Relaxed structures: F-43m InAs(100) on F-43m TiPtGe(100)

2 cells of InAs(100) on 2 of TiPtGe(100), with [001] along [001]; the film is strained by −2.5% and −2.5% in the plane and +3.0% along its normal. The learned potential PET-MAD placed the film on the substrate, for up to three pairs of terminations. DFT then relaxed up to 6 Å on each side of the interface, with the rest of the substrate held and the rest of the film rigid, and the same atoms of each slab alone.

The interface (16 As, 16 Ge, 16 In, 16 Pt and 16 Ti atoms), relaxed in r2SCAN+rVV10:
80
Lattice="4.1981 4.1981 0 -4.1981 4.1981 0 0 0 64" pbc="T T F"
Pt -0.006 6.287 7.537
Ge 0 0.117 8.541
Ge -0.003 4.064 8.538
Ti -1.907 2.098 8.633
Ti 1.903 2.098 8.63
Pt -2.099 4.195 10.105
Pt 2.097 4.194 10.102
Ti 0 0.006 11.546
Ti 0 4.192 11.547
Ge -2.097 6.294 11.575
Ge 2.1 6.293 11.575
Pt 0 2.099 13.036
Pt 0 6.297 13.036
Ge 0 0 14.52
Ti -2.099 2.099 14.52
Ti 2.099 2.099 14.52
Ge 0 4.198 14.52
Pt -2.099 4.198 16.004
Pt 2.099 4.198 16.004
Ti 0 0 17.488
Ge -2.099 2.099 17.488
Ge 2.099 2.099 17.488
Ti 0 4.198 17.488
Pt 0 2.099 18.973
Pt 0 6.297 18.973
Ge 0 0 20.457
Ti -2.099 2.099 20.457
Ti 2.099 2.099 20.457
Ge 0 4.198 20.457
Pt -2.099 4.198 21.941
Pt 2.099 4.198 21.941
Ti 0 0 23.425
Ge -2.099 2.099 23.425
Ge 2.099 2.099 23.425
Ti 0 4.198 23.425
Pt 0 2.099 24.91
Pt 0 6.297 24.91
Ge -0.001 0.001 26.387
Ge -0.001 4.198 26.387
Ti -2.086 6.298 26.39
Ti 2.085 6.298 26.39
Pt -2.1 4.2 27.876
Pt 2.098 4.199 27.876
Ge -2.074 2.101 29.367
Ge 2.07 2.101 29.367
Ti -0.002 4.207 29.357
Ti -0.002 8.392 29.357
Pt -0.003 2.102 30.641
As -0.002 6.3 30.847
In -0.007 0.322 32.591
In -0.007 3.883 32.59
As -2.106 4.202 34.151
As 2.091 4.203 34.151
In 2.101 2.104 35.715
In 2.081 6.302 35.715
As -0.008 2.103 37.281
As -0.008 6.301 37.281
In -0.008 4.202 38.849
In 4.19 4.202 38.849
As -2.107 4.202 40.417
As 2.091 4.202 40.417
In 2.091 2.103 41.985
In 2.091 6.301 41.985
As -0.008 2.103 43.553
As -0.008 6.301 43.553
In -0.008 4.202 45.121
In 4.19 4.202 45.121
As -2.107 4.202 46.69
As 2.091 4.202 46.69
In 2.091 2.103 48.258
In 2.091 6.301 48.258
As -0.008 2.103 49.826
As -0.008 6.301 49.826
In -0.011 4.225 51.386
In -0.008 8.378 51.387
As -2.107 4.201 52.98
As 2.089 4.207 52.976
In -1.636 2.105 54.486
In 1.606 2.108 54.478
As -0.012 2.064 56.425

The strained slab of F-43m InAs(100) alone (16 As and 16 In atoms), relaxed in r2SCAN+rVV10:
32
Lattice="4.1981 4.1981 0 -4.1981 4.1981 0 0 0 40.32" pbc="T T F"
As -0.078 6.308 7.289
In -0.005 4.683 9.216
In -0.005 7.925 9.222
As -2.105 4.203 10.741
As 2.091 4.212 10.741
In -2.101 2.108 12.327
In 2.069 2.109 12.32
As -0.015 2.106 13.885
As -0.015 6.304 13.885
In -0.015 4.205 15.453
In 4.183 4.205 15.453
As -2.114 4.205 17.021
As 2.084 4.205 17.021
In 2.084 2.106 18.59
In 2.084 6.304 18.59
As -0.015 2.106 20.158
As -0.015 6.304 20.158
In -0.015 4.205 21.726
In 4.183 4.205 21.726
As -2.114 4.205 23.294
As 2.084 4.205 23.294
In 2.084 2.106 24.862
In 2.084 6.304 24.862
As -0.015 2.106 26.43
As -0.015 6.304 26.43
In -0.018 4.227 27.991
In 4.183 4.182 27.992
As -2.114 4.204 29.584
As 2.082 4.21 29.58
In -1.644 2.107 31.09
In 1.599 2.11 31.082
As -0.019 2.067 33.029

The interface (16 As, 16 Ge, 16 In, 16 Pt and 16 Ti atoms), relaxed in r2SCAN+rVV10:
80
Lattice="4.1981 4.1981 0 -4.1981 4.1981 0 0 0 60.48" pbc="T T F"
Pt -0.006 6.287 6.746
Ge -0.003 4.064 7.747
Ge 0 0.117 7.75
Ti -1.907 2.098 7.842
Ti 1.903 2.098 7.839
Pt -2.099 4.195 9.313
Pt 2.097 4.194 9.311
Ti 0 0.006 10.755
Ti 0 4.192 10.755
Ge -2.097 6.294 10.783
Ge 2.1 6.293 10.784
Pt 0 2.099 12.245
Pt 0 6.297 12.245
Ge 0 0 13.729
Ti -2.099 2.099 13.729
Ti 2.099 2.099 13.729
Ge 0 4.198 13.729
Pt -2.099 4.198 15.213
Pt 2.099 4.198 15.213
Ti 0 0 16.697
Ge -2.099 2.099 16.697
Ge 2.099 2.099 16.697
Ti 0 4.198 16.697
Pt 0 2.099 18.182
Pt 0 6.297 18.182
Ge 0 0 19.666
Ti -2.099 2.099 19.666
Ti 2.099 2.099 19.666
Ge 0 4.198 19.666
Pt -2.099 4.198 21.15
Pt 2.099 4.198 21.15
Ti 0 0 22.634
Ge -2.099 2.099 22.634
Ge 2.099 2.099 22.634
Ti 0 4.198 22.634
Pt 0 2.099 24.119
Pt 0 6.297 24.119
Ge 0 0 25.595
Ge 0 4.198 25.594
Ti -2.092 6.298 25.594
Ti 2.092 6.298 25.594
Pt -2.099 4.199 27.067
Pt 2.099 4.199 27.067
Ti 0 4.237 28.572
Ge -2.082 6.298 28.573
Ge 2.081 6.298 28.574
Ti 0 8.361 28.572
Pt -0.001 2.101 29.876
In -0.002 6.299 30.508
As -0.002 0.245 31.563
As -0.001 3.957 31.563
In -2.101 4.201 33.131
In 2.097 4.202 33.132
As -2.092 6.301 34.696
As 2.09 6.301 34.697
In -0.001 2.104 36.262
In -0.001 6.302 36.262
As -0.001 0.005 37.83
As -0.001 4.203 37.83
In -2.1 4.203 39.399
In 2.098 4.203 39.399
As -2.1 2.104 40.967
As 2.098 2.104 40.967
In -0.001 2.104 42.535
In -0.001 6.302 42.535
As -0.001 0.005 44.103
As -0.001 4.203 44.103
In -2.1 4.203 45.671
In 2.098 4.203 45.671
As -2.1 2.104 47.239
As 2.098 2.104 47.239
In -0.001 2.104 48.807
In -0.001 6.302 48.807
As -0.008 0.013 50.363
As -0.006 4.196 50.362
In -2.105 4.2 51.945
In 2.092 4.198 51.946
As -1.711 6.298 53.587
As 1.704 6.3 53.588
In -0.004 2.101 53.743

The strained slab of F-43m InAs(100) alone (16 As and 16 In atoms), relaxed in r2SCAN+rVV10:
32
Lattice="4.1981 4.1981 0 -4.1981 4.1981 0 0 0 35.84" pbc="T T F"
In -0.002 6.311 6.623
As -0.002 0.388 6.86
As -0.002 3.837 6.86
In -2.101 4.21 8.515
In 2.097 4.21 8.515
As -2.108 2.111 10.091
As 2.105 2.111 10.091
In -0.001 2.113 11.649
In -0.001 6.312 11.649
As -0.001 0.014 13.217
As -0.001 4.213 13.217
In -2.1 4.213 14.785
In 2.098 4.213 14.785
As -2.1 2.113 16.353
As 2.098 2.113 16.353
In -0.001 2.113 17.921
In -0.001 6.312 17.921
As -0.001 0.014 19.49
As -0.001 4.213 19.49
In -2.1 4.213 21.058
In 2.098 4.213 21.058
As -2.1 2.113 22.626
As 2.098 2.113 22.626
In -0.001 2.113 24.194
In -0.001 6.312 24.194
As -0.008 0.023 25.749
As -0.006 4.206 25.749
In -2.105 4.209 27.332
In 2.092 4.207 27.333
As -1.711 6.307 28.973
As 1.704 6.309 28.974
In -0.004 2.11 29.13
